Crystal record: Y2Mn3CoSi4 (P-4m2)

Y2Mn3CoSi4 was built from Y2Mn3RuSi4 (P-4m2; itself a constructed crystal) by replacing Ru by Co.

The geometry is from PBEsol (420 eV cutoff) under symmetry constraints. Values from the machine-learned potential PET-OMat-S and r2SCAN follow a separate relaxation.

Computing times, on virtual CPUs of a shared AMD EPYC server
Method | k-points | One run
PBEsol | 8×8×3 | 80 s on 1 CPU
r2SCAN | 8×8×3 | 87 s on 1 CPU
PET-OMat-S | n/a | under 1 s on 1 CPU
PBEsol+DMFT (w2dynamics) | 10×10×4 | not given
One run is the wall time to compute the 10-atom cell from scratch, at fixed geometry with those k-points, plus any analysis of its bands, orbitals and charges, which differs between methods. DMFT's k-points and times are for primitive cells, which can have fewer atoms, and one run covers its bands and all the iterations of its loop.

The formation energy's elemental references include antiferromagnetic fcc Mn. Bulk Y2Mn3CoSi4 was computed with parallel spins. At its relaxed geometry under PBEsol, one antiparallel start ends within 15 meV per magnetic atom, so the true order is left open.

data_Y2Mn3CoSi4
_symmetry_space_group_name_H-M 'P-4m2'
_symmetry_Int_Tables_number 115
_cell_length_a 3.863
_cell_length_b 3.863
_cell_length_c 9.994
_cell_angle_alpha 90
_cell_angle_beta 90
_cell_angle_gamma 90
loop_
_atom_site_label
_atom_site_fract_x
_atom_site_fract_y
_atom_site_fract_z
Si1 0.5 0 0.3794
Si2 0.5 0 0.1315
Mn1 0 0 0
Mn2 0.5 0.5 0
Mn3 0.5 0.5 0.5
Y1 0 0.5 0.2554
Co1 0 0 0.5

Property | Method and value
Formation energy (eV/atom) | PBEsol gives −0.712, PET-OMat-S gives −0.685
Spin moment per atom (μB) | PBEsol gives 0.48, r2SCAN gives 0.71
Volume per atom (Å³) | PBEsol gives 14.91, PET-OMat-S gives 15.44
Bulk modulus (GPa) | PBEsol gives 148, PET-OMat-S gives 125

It has no band gap in PBEsol. The hybrid HSE06 in a DFT program has no result, as its electronic state failed the program's own checks. The hybrid HISS in a DFT program has no result, as its electronic state failed the program's own checks. Dynamical mean-field theory (PBEsol+DMFT in w2dynamics; U = 7.3 eV and J = 0.88 eV on Co d; U = 6 eV and J = 0.76 eV on Mn d) describes the paramagnet at 600 K. Such results depend on U and J. The paramagnet is a bad metal, in which d electrons of Mn scatter too strongly to form quasiparticles, so it has no mass enhancement. It has unscreened d moments of up to 2.0 μB.

At 0 K, PBEsol finds no imaginary vibration at the zone centre.